Relaxed structures: Pa-3 RuTe2(111) on P63/mmc MoSe2(0001)

1 cell of RuTe2(111) on 7 of MoSe2(0001), with [01-1] along [5-4-10]; the film is strained by −3.5% and −3.5% in the plane and +2.5% along its normal. The learned potential PET-MAD placed the film on the substrate, for up to three pairs of terminations. DFT then relaxed up to 6 Å on each side of the interface, with the rest of the substrate held and the rest of the film rigid, and the same atoms of each slab alone.

The strained slab of Pa-3 RuTe2(111) alone (24 Ru and 48 Te atoms), relaxed in r2SCAN+rVV10:
72
Lattice="-1.655 8.5995 0 -6.6199 -5.733 0 0 0 35.84" pbc="T T F"
Te -6.542 -0.786 7.167
Te -7.847 3.229 7.181
Te -4.047 5.819 7.16
Te -3.382 1.806 7.778
Ru -0.837 2.458 8.432
Ru -5.204 3.673 8.442
Ru -1.745 6.589 8.395
Ru -4.085 -0.704 8.452
Te -5.03 -2.969 9.039
Te -2.059 -1.271 9.899
Te -6.713 2.195 9.888
Te -1.38 4.498 9.886
Te -4.933 0.287 10.757
Te -1.282 1.226 10.757
Te -3.921 3.906 10.757
Te -5.034 -2.973 11.822
Ru -6.697 -1.059 12.223
Ru -3.379 1.804 12.211
Ru -7.517 3.231 12.225
Ru -4.202 6.106 12.225
Te -1.724 6.583 12.693
Te -2.926 -0.331 13.653
Te -5.457 2.481 13.653
Te -1.757 3.266 13.653
Te -6.659 -4.431 14.583
Te -5.486 -0.836 14.583
Te -4.614 4.95 14.585
Te -1.725 6.582 15.542
Ru -5.035 -2.971 16.017
Ru -1.723 -0.106 16.017
Ru -5.862 1.326 16.017
Ru -2.553 4.193 16.017
Te -3.379 1.805 16.491
Te -7.112 -2.296 17.451
Te -3.412 -1.512 17.451
Te -6.236 3.491 17.451
Te -0.521 0.12 18.381
Te -6.269 0.173 18.383
Te -3.349 5.124 18.381
Te -3.38 1.805 19.34
Ru -4.207 -0.584 19.815
Ru -0.897 2.281 19.815
Ru -5.033 3.716 19.815
Ru -1.726 6.584 19.815
Te -5.034 -2.972 20.289
Te -2.147 -1.341 21.249
Te -6.722 2.31 21.249
Te -1.271 4.446 21.249
Te -5.004 0.346 22.179
Te -1.304 1.128 22.181
Te -3.831 3.942 22.179
Te -5.035 -2.973 23.138
Ru -6.688 -1.062 23.613
Ru -3.38 1.806 23.613
Ru -7.517 3.238 23.613
Ru -4.207 6.103 23.613
Te -1.726 6.582 24.037
Te -2.872 -0.318 25.073
Te -5.469 2.423 25.067
Te -1.8 3.311 25.08
Te -4.685 4.914 25.944
Te -6.664 -4.357 25.967
Te -5.422 -0.874 25.967
Te -1.708 6.589 26.833
Ru -1.629 -0.087 27.338
Ru -5.866 1.245 27.334
Ru -5.034 -2.985 27.421
Ru -2.643 4.288 27.36
Te -3.371 1.81 27.965
Te -2.755 -2.219 28.717
Te -6.904 -1.518 28.742
Te -7.024 3.28 28.755

The interface (28 Mo, 24 Ru, 56 Se and 48 Te atoms), relaxed in r2SCAN+rVV10:
156
Lattice="-1.655 8.5995 0 -6.6199 -5.733 0 0 0 64" pbc="T T F"
Se -6.615 -1.911 7.748
Se -3.305 -1.911 7.748
Se -4.96 0.955 7.748
Se -1.65 0.955 7.748
Se -6.615 3.822 7.748
Se -3.305 3.822 7.748
Se -1.65 6.688 7.748
Mo -6.617 -3.823 9.403
Mo -4.962 -0.956 9.403
Mo -1.652 -0.956 9.403
Mo -6.617 1.91 9.403
Mo -3.307 1.91 9.403
Mo -4.962 4.777 9.403
Mo -1.652 4.777 9.403
Se -6.617 -1.912 11.052
Se -3.307 -1.912 11.052
Se -4.962 0.954 11.052
Se -1.653 0.954 11.052
Se -6.617 3.821 11.052
Se -3.308 3.821 11.052
Se -1.653 6.687 11.052
Se -6.62 -3.822 14.336
Se -4.965 -0.955 14.336
Se -1.655 -0.956 14.336
Se -6.62 1.911 14.336
Se -3.31 1.911 14.336
Se -4.965 4.777 14.336
Se -1.655 4.777 14.336
Mo -6.62 -1.911 15.996
Mo -3.31 -1.911 15.996
Mo -4.965 0.956 15.996
Mo -1.655 0.955 15.996
Mo -6.62 3.822 15.996
Mo -3.31 3.822 15.996
Mo -1.655 6.689 15.996
Se -6.62 -3.822 17.655
Se -4.965 -0.955 17.655
Se -1.655 -0.956 17.655
Se -6.62 1.911 17.655
Se -3.31 1.911 17.655
Se -4.965 4.777 17.655
Se -1.655 4.777 17.655
Se -6.62 -1.911 20.899
Se -3.31 -1.911 20.899
Se -4.965 0.956 20.899
Se -1.655 0.955 20.899
Se -6.62 3.822 20.899
Se -3.31 3.822 20.899
Se -1.655 6.689 20.899
Mo -6.62 -3.822 22.559
Mo -4.965 -0.955 22.559
Mo -1.655 -0.956 22.559
Mo -6.62 1.911 22.559
Mo -3.31 1.911 22.559
Mo -4.965 4.777 22.559
Mo -1.655 4.777 22.559
Se -6.62 -1.911 24.218
Se -3.31 -1.911 24.218
Se -4.965 0.956 24.218
Se -1.655 0.955 24.218
Se -6.62 3.822 24.218
Se -3.31 3.822 24.218
Se -1.655 6.689 24.218
Se -6.597 -3.823 27.47
Se -4.95 -0.956 27.471
Se -1.629 -0.956 27.473
Se -6.602 1.904 27.472
Se -3.287 1.911 27.478
Se -4.938 4.778 27.472
Se -1.637 4.776 27.48
Mo -6.602 -1.916 29.133
Mo -3.289 -1.903 29.124
Mo -1.627 0.949 29.131
Mo -4.949 0.953 29.129
Mo -6.594 3.816 29.122
Mo -3.288 3.82 29.139
Mo -1.636 6.687 29.138
Se -6.585 -3.831 30.776
Se -4.944 -0.955 30.779
Se -1.638 -0.956 30.798
Se -6.599 1.912 30.795
Se -3.287 1.897 30.78
Se -4.951 4.791 30.773
Se -1.635 4.779 30.797
Te -4.135 3.433 33.793
Te -1.385 2.621 33.978
Te -3.861 -0.949 34.219
Te -1.68 6.206 34.76
Ru -6.528 -1.437 35.444
Ru -4.234 5.542 35.422
Ru -3.355 1.401 35.458
Ru -7.62 2.782 35.633
Te -5.056 -3.48 35.912
Te -5.014 0.028 36.923
Te -1.356 0.694 36.88
Te -3.789 3.489 36.946
Te -2.167 -1.807 37.775
Te -1.211 4.062 37.763
Te -6.783 1.92 37.86
Te -5.036 -3.378 38.774
Ru -4.207 -0.991 39.247
Ru -0.905 1.866 39.231
Ru -1.738 6.161 39.247
Ru -5.042 3.3 39.269
Te -3.387 1.387 39.722
Te -0.53 -0.297 40.683
Te -6.275 -0.243 40.682
Te -3.355 4.704 40.682
Te -7.117 -2.713 41.612
Te -3.417 -1.931 41.613
Te -6.245 3.074 41.614
Te -3.387 1.387 42.572
Ru -5.041 -3.389 43.046
Ru -1.733 -0.524 43.046
Ru -5.87 0.91 43.047
Ru -2.558 3.774 43.047
Te -1.732 6.165 43.52
Te -6.665 -4.851 44.48
Te -5.495 -1.253 44.481
Te -4.62 4.535 44.48
Te -2.935 -0.748 45.412
Te -5.462 2.064 45.41
Te -1.762 2.847 45.411
Te -1.732 6.165 46.37
Ru -6.698 -1.48 46.844
Ru -3.386 1.389 46.844
Ru -7.524 2.819 46.845
Ru -4.215 5.687 46.845
Te -5.042 -3.391 47.318
Te -5.01 -0.073 48.279
Te -1.31 0.713 48.278
Te -3.84 3.525 48.279
Te -2.152 -1.758 49.208
Te -6.727 1.891 49.209
Te -1.28 4.029 49.21
Te -5.042 -3.39 50.168
Ru -4.213 -1.003 50.643
Ru -0.905 1.865 50.643
Ru -5.043 3.298 50.642
Ru -1.731 6.166 50.642
Te -3.39 1.381 51.132
Te -3.333 4.688 52.037
Te -0.588 -0.318 52.111
Te -6.25 -0.192 52.106
Te -6.285 3.118 52.949
Te -7.067 -2.693 53.002
Te -3.441 -1.995 53.006
Te -3.377 1.455 54.017
Ru -2.465 3.814 54.254
Ru -5.087 -3.421 54.428
Ru -1.808 -0.562 54.395
Ru -5.883 1.064 54.447
Te -1.75 6.146 54.974
Te -4.742 -1.089 55.793
Te -0.387 1.091 55.965
Te -5.976 3.107 56.214

The strained slab of Pa-3 RuTe2(111) alone (24 Ru and 48 Te atoms), relaxed in r2SCAN+rVV10:
72
Lattice="-1.655 8.5995 0 -6.6199 -5.733 0 0 0 35.84" pbc="T T F"
Te -4.065 3.464 6.682
Te -1.351 2.637 6.904
Te -3.846 -0.936 7.211
Te -1.653 6.217 7.754
Ru -6.487 -1.416 8.398
Ru -3.319 1.427 8.417
Ru -4.202 5.555 8.378
Ru -7.599 2.79 8.617
Te -5.029 -3.474 8.866
Te -4.986 0.057 9.889
Te -1.336 0.712 9.853
Te -3.761 3.508 9.899
Te -2.144 -1.792 10.742
Te -1.182 4.081 10.731
Te -6.758 1.937 10.838
Te -5.009 -3.359 11.736
Ru -4.181 -0.973 12.212
Ru -0.878 1.884 12.198
Ru -5.012 3.321 12.232
Ru -1.712 6.178 12.217
Te -3.36 1.405 12.689
Te -0.503 -0.279 13.649
Te -6.249 -0.225 13.649
Te -3.329 4.723 13.649
Te -7.09 -2.695 14.579
Te -3.39 -1.912 14.579
Te -6.219 3.092 14.581
Te -3.361 1.406 15.538
Ru -5.015 -3.37 16.013
Ru -1.707 -0.506 16.013
Ru -5.843 0.928 16.013
Ru -2.532 3.793 16.013
Te -1.705 6.183 16.487
Te -6.639 -4.832 17.447
Te -5.468 -1.234 17.447
Te -4.594 4.553 17.447
Te -2.909 -0.73 18.378
Te -5.435 2.083 18.377
Te -1.735 2.865 18.377
Te -1.706 6.183 19.336
Ru -6.672 -1.462 19.811
Ru -3.36 1.407 19.811
Ru -7.497 2.837 19.811
Ru -4.188 5.706 19.811
Te -5.015 -3.372 20.285
Te -4.984 -0.055 21.245
Te -1.284 0.731 21.245
Te -3.813 3.543 21.245
Te -2.125 -1.739 22.175
Te -6.7 1.91 22.175
Te -1.254 4.048 22.177
Te -5.016 -3.372 23.134
Ru -4.187 -0.985 23.609
Ru -0.878 1.884 23.609
Ru -5.017 3.316 23.609
Ru -1.705 6.184 23.609
Te -3.363 1.4 24.098
Te -3.306 4.706 25.003
Te -0.562 -0.3 25.078
Te -6.224 -0.174 25.072
Te -6.258 3.136 25.915
Te -7.041 -2.675 25.968
Te -3.414 -1.977 25.973
Te -3.35 1.474 26.984
Ru -2.438 3.832 27.22
Ru -5.061 -3.403 27.394
Ru -1.781 -0.543 27.361
Ru -5.857 1.082 27.413
Te -1.723 6.164 27.94
Te -4.715 -1.071 28.76
Te -0.36 1.109 28.931
Te -5.95 3.125 29.18
